Relaxed point defects in ZnTe (F-43m)

Each is one defect in a periodic cell, named by the atoms that it adds and removes. Nearby atoms may have rearranged, and its site needn't be the most stable one. Unless it was free, the lattice is the bulk crystal's, which may come from another functional.

One Zn vacancy (Te32Zn31), relaxed in r2SCAN+rVV10:
63
Lattice="0 12.1633 0 -12.1633 0 0 -12.1633 12.1633 12.1633" pbc="T T T"
Zn -6.082 0 0
Zn -6.082 6.082 0
Zn 0 6.082 0
Zn -9.18 2.983 0.056
Zn -2.983 9.18 0.056
Te -10.749 1.414 1.414
Te -1.414 10.749 1.414
Te -4.545 1.517 1.517
Te -1.517 4.545 1.517
Te -7.61 4.553 1.517
Te -10.646 7.618 1.517
Te -4.553 7.61 1.517
Te -7.618 10.646 1.517
Zn -12.107 2.983 2.983
Zn -6.079 3.03 3.03
Zn -9.133 6.084 3.03
Zn -3.03 6.079 3.03
Zn -6.084 9.133 3.03
Zn -12.219 9.18 2.983
Zn -2.983 12.107 2.983
Zn -9.18 12.219 2.983
Te -10.646 10.646 4.545
Te -13.68 13.68 4.545
Te -10.647 4.553 4.553
Te -4.56 4.56 4.56
Te -13.68 7.61 4.553
Te -7.604 7.604 4.56
Te -4.553 10.647 4.553
Te -7.61 13.68 4.553
Zn -12.163 6.082 6.082
Zn -6.082 6.082 6.082
Zn -15.194 9.133 6.084
Zn -9.133 9.133 6.079
Zn -12.163 12.163 6.082
Zn -6.082 12.163 6.082
Zn -15.194 15.194 6.079
Zn -9.133 15.194 6.084
Te -16.723 7.604 7.604
Te -10.647 7.61 7.61
Te -13.68 10.646 7.618
Te -7.61 10.647 7.61
Te -16.716 13.68 7.61
Te -10.646 13.68 7.618
Te -13.68 16.716 7.61
Te -7.604 16.723 7.604
Zn -18.242 9.133 9.133
Zn -18.248 15.194 9.133
Zn -15.194 18.248 9.133
Zn -9.133 18.242 9.133
Zn -12.107 9.18 9.18
Zn -9.18 12.107 9.18
Zn -15.147 12.219 9.18
Zn -12.219 15.147 9.18
Te -16.708 10.646 10.646
Te -19.781 13.68 10.646
Te -16.716 16.716 10.647
Te -10.646 16.708 10.646
Te -19.774 19.774 10.647
Te -13.68 19.781 10.646
Te -10.749 10.749 10.749
Te -13.577 13.577 10.749
Zn -15.147 15.147 12.107
Zn -21.343 21.343 12.107
